Relaxed surfaces of RbNaLi6Si8O20 (C2/m)

Miller indices refer to the conventional cell with roughly a = 5.0 Å, b = 9.0 Å, c = 20.1 Å, beta = 101.6°. A slab's termination, or an adsorbate's site, needn't be the most stable one. Unless it was free, the lattice is the bulk crystal's, which may come from another functional.

A (11-3) slab (18 Li, 3 Na, 60 O, 3 Rb and 24 Si atoms), relaxed in r2SCAN+rVV10 with the first 59 atoms held:
108
Lattice="5.1623 0 0 0.1716 21.9676 0 0 0 31.0627" pbc="T T F"
O 4.072 16.102 12.418
Li 4.685 4.267 12.563
O 1.184 11.132 12.573
O 2.948 18.531 12.638
O 0.133 13.59 12.66
O 2.441 7.767 12.811
O 0.378 18.293 12.974
O 2.977 5.157 13.196
Si 2.651 11.576 13.22
Si 4.12 17.496 13.151
Li 3.769 14.442 13.382
Na 0.194 9.077 13.545
Li 1.781 3.713 13.708
Si 1.43 0.659 13.939
Si 2.899 6.579 13.869
O 2.573 12.998 13.894
O 0.181 21.83 14.115
O 3.109 10.388 14.279
O 0.254 4.565 14.43
O 4.366 7.023 14.517
Li 0.865 13.888 14.527
O 2.773 21.591 14.452
O 1.478 2.053 14.672
O 3.94 17.428 14.777
O 1.793 6.671 15.095
Si 3.989 0.038 15.234
Si 0.301 5.956 15.167
O 4.324 14.787 15.157
Li 5.112 2.904 15.393
Rb 1.624 19.108 15.531
Li 3.127 13.344 15.669
Si 4.25 16.211 15.828
O 3.915 1.461 15.905
Si 2.776 10.293 15.896
O 1.283 9.578 15.968
O 4.471 20.788 16.286
O 1.599 14.196 16.391
Li 2.212 2.361 16.536
O 3.874 9.225 16.546
O 2.823 11.684 16.633
O 0.475 16.625 16.611
O 5.13 5.861 16.783
O 3.068 16.387 16.947
Si 1.647 15.589 17.123
O 0.504 3.251 17.169
Si 0.178 9.67 17.193
Li 1.296 12.536 17.355
Na 2.883 7.171 17.518
Li 4.47 1.807 17.681
Si 0.426 4.672 17.842
O 0.1 11.091 17.867
Si 4.29 20.72 17.912
O 2.87 19.923 18.088
O 0.635 8.481 18.252
O 2.943 2.658 18.403
O 0.3 19.685 18.425
O 1.892 5.117 18.49
Li 3.554 11.982 18.5
O 4.167 0.146 18.645
O 1.107 13.374 8.092
O 3.705 13.126 8.444
Si 2.476 14.125 8.367
O 2.523 15.638 8.618
Si 5.101 13.478 9.282
Li 0.988 16.4 9.464
O 5.001 14.93 9.891
O 2.384 1.843 10.064
Si 3.738 2.635 10.324
O 0.326 12.313 10.316
O 4.96 1.618 10.443
O 3.796 4.136 10.608
Li 3.313 16.022 10.672
O 1.339 19.501 10.771
O 1.601 16.796 11.126
Si 1.217 1.976 11.251
Rb 4.045 20.665 11.271
Li 2.325 5.148 11.504
Li 0.45 15.291 11.725
Si 1.539 18.288 11.754
O 1.143 3.419 11.866
Si 5.237 12.18 11.946
O 3.777 11.467 12.047
O 1.588 0.803 12.292
O 1.489 15.469 18.787
Si 3.012 4.05 19.121
O 4.468 4.855 19.055
O 1.932 12.85 19.233
Li 2.607 0.896 19.319
Si 1.709 19.92 19.301
Li 0.764 11.345 19.523
Na 0.427 6.922 19.625
Rb 4.306 17.493 19.606
Si 1.853 14.305 19.827
O 1.641 21.424 19.93
O 1.923 18.742 20.318
Li 4.929 0.164 20.353
O 4.441 12.135 20.506
O 3.27 14.658 20.642
O 2.758 3.981 20.752
Si 4.492 13.645 20.776
O 0.69 14.431 21.022
O 3.183 1.335 21.166
Li 2.232 21.762 21.6
Si 3.094 2.772 21.786
O 0.523 0.599 22.477
O 4.488 3.126 22.626
Si 0.553 2.114 22.702
O 1.907 2.915 22.946
